Relaxed structures: C2/m As2Te3(001) on R-3m La2GeI2(0001)

3 cells of As2Te3(001) on 5 of La2GeI2(0001), with [1-10] along [10-10]; the film is strained by +3.1% and −4.8% in the plane and +1.8% along its normal. The learned potential PET-MAD placed the film on the substrate, for up to three pairs of terminations. DFT then relaxed up to 6 Å on each side of the interface, with the rest of the substrate held and the rest of the film rigid, and the same atoms of each slab alone.

The strained slab of C2/m As2Te3(001) alone (36 As and 54 Te atoms), relaxed in r2SCAN+rVV10:
90
Lattice="0 7.7546 0 -11.1928 -3.8773 0 0 0 43.2" pbc="T T F"
As -4.468 -1.248 7.096
As -8.199 0.044 7.097
As -0.738 5.213 7.097
Te -8.96 -2.267 8.004
Te -1.499 2.902 8.004
Te -5.229 4.195 8.004
Te -5.975 0.432 8.552
Te -9.706 1.724 8.552
Te -2.244 6.894 8.552
As -6.779 -2.115 9.96
As -10.509 -0.823 9.96
As -3.048 4.347 9.961
Te -0.064 0.728 11.157
Te -3.795 2.02 11.157
Te -7.526 3.312 11.157
Te -8.293 -0.443 11.68
Te -0.83 4.727 11.68
Te -4.562 6.02 11.68
As -9.032 -2.806 12.869
As -1.571 2.364 12.869
As -5.301 3.656 12.869
Te -2.349 -0.143 14.349
Te -6.08 1.149 14.349
Te -9.811 2.441 14.349
Te -10.607 -1.303 14.835
Te -3.145 3.867 14.835
Te -6.876 5.159 14.835
As -0.134 0.253 15.868
As -3.865 1.545 15.868
As -7.596 2.838 15.868
As -8.379 -0.662 17.162
As -0.917 4.507 17.162
As -4.648 5.8 17.162
Te -9.103 -2.977 18.207
Te -1.641 2.193 18.207
Te -5.372 3.485 18.207
Te -6.165 -0.257 18.677
Te -9.896 1.035 18.677
Te -2.434 6.205 18.677
As -10.669 -1.468 20.162
As -3.207 3.702 20.162
As -6.938 4.994 20.162
Te -0.227 0 21.282
Te -3.957 1.292 21.282
Te -7.688 2.584 21.282
Te -8.492 -1.184 21.92
Te -1.03 3.986 21.92
Te -4.761 5.278 21.92
As -1.777 1.578 23.039
As -5.508 2.87 23.039
As -9.239 4.163 23.039
Te -6.286 0.363 24.518
Te -10.017 1.656 24.518
Te -2.555 6.826 24.518
Te -10.813 -2.089 25.004
Te -3.351 3.081 25.004
Te -7.082 4.373 25.004
As -4.071 0.76 26.037
As -7.802 2.052 26.037
As -0.34 7.222 26.037
As -8.585 -1.448 27.331
As -1.123 3.722 27.331
As -4.854 5.014 27.331
Te -1.847 1.407 28.376
Te -5.578 2.7 28.376
Te -9.309 3.992 28.376
Te -6.371 -1.043 28.847
Te -10.102 0.25 28.847
Te -2.64 5.42 28.847
As -10.875 -2.254 30.331
As -3.413 2.916 30.331
As -7.144 4.209 30.331
Te -4.135 0.522 31.483
Te -7.866 1.815 31.483
Te -0.404 6.985 31.483
Te -8.673 -1.929 32.085
Te -1.211 3.241 32.085
Te -4.942 4.533 32.085
As -1.945 0.877 33.242
As -5.676 2.17 33.242
As -9.407 3.462 33.242
Te -6.477 -0.396 34.707
Te -10.208 0.896 34.707
Te -2.746 6.066 34.707
Te -10.953 -2.85 35.205
Te -3.491 2.32 35.205
Te -7.222 3.612 35.205
As -4.256 0.014 36.137
As -7.987 1.307 36.137
As -0.525 6.477 36.137
